Relaxed crystal structures

Tl2PuBr6 (P-31m), relaxed in r2SCAN+rVV10:
{"group": "P-31m", "cell": {"a": 7.903, "c": 6.373}, "sites": [["Tl", "2c", "1/3", "2/3", 0], ["Pu", "1a", 0, 0, 0], ["Br", "6k", 0.2842, 0, 0.2534]]}

Tl2LaBr5 (Pnma), relaxed in r2SCAN+rVV10:
{"group": "Pnma", "cell": {"a": 13.127, "b": 9.317, "c": 8.384}, "sites": [["Tl", "8d", 0.6703, 0.4905, 0.5643], ["La", "4c", 0.5081, 0.25, 0.0802], ["Br", "4c", 0.5028, 0.25, 0.4389], ["Br", "4c", 0.7861, 0.25, 0.3387], ["Br", "4c", 0.6921, 0.25, 0.8769], ["Br", "8d", 0.5755, 0.5468, 0.1758]]}

Na3TlBr4 (Pm-3m), relaxed in r2SCAN+rVV10:
{"group": "Pm-3m", "cell": {"a": 6.181}, "sites": [["Tl", "1a", 0, 0, 0], ["Na", "3c", 0, 0.5, 0.5], ["Br", "3d", 0.5, 0, 0], ["Br", "1b", 0.5, 0.5, 0.5]]}

Li4TlBr5 (I4/m), relaxed in r2SCAN+rVV10:
{"group": "I4/m", "cell": {"a": 8.982, "c": 6.027}, "sites": [["Tl", "2a", 0, 0, 0], ["Li", "8h", 0.2005, 0.391, 0], ["Br", "2b", 0, 0, 0.5], ["Br", "8h", 0.3304, 0.1225, 0]]}

CsTlBr3 (Fm-3m), relaxed in r2SCAN+rVV10:
{"group": "Fm-3m", "cell": {"a": 11.552}, "sites": [["Cs", "8c", 0.25, 0.25, 0.25], ["Tl", "4a", 0, 0, 0], ["Tl", "4b", 0.5, 0.5, 0.5], ["Br", "24e", 0.2388, 0, 0]]}

Na3TlBr4 (Pm-3m), relaxed in r2SCAN:
{"group": "Pm-3m", "cell": {"a": 6.239}, "sites": [["Tl", "1a", 0, 0, 0], ["Na", "3c", 0, 0.5, 0.5], ["Br", "3d", 0.5, 0, 0], ["Br", "1b", 0.5, 0.5, 0.5]]}

Na3TlBr4 (Pmmm), relaxed in r2SCAN+rVV10:
{"group": "Pmmm", "cell": {"a": 4.245, "b": 8.765, "c": 6.206}, "sites": [["Tl", "1a", 0, 0, 0], ["Na", "1e", 0, 0.5, 0], ["Na", "2p", 0.5, 0.259, 0.5], ["Br", "1g", 0, 0.5, 0.5], ["Br", "1c", 0, 0, 0.5], ["Br", "2o", 0.5, 0.2773, 0]]}

Na3TlBr4 (R-3m), relaxed in r2SCAN+rVV10:
{"group": "R-3m", "cell": {"a": 4.234, "c": 43.24}, "sites": [["Tl", "3a", 0, 0, 0], ["Na", "3b", 0, 0, 0.5], ["Na", "6c", 0, 0, 0.2443], ["Br", "6c", 0, 0, 0.1278], ["Br", "6c", 0, 0, 0.384]]}
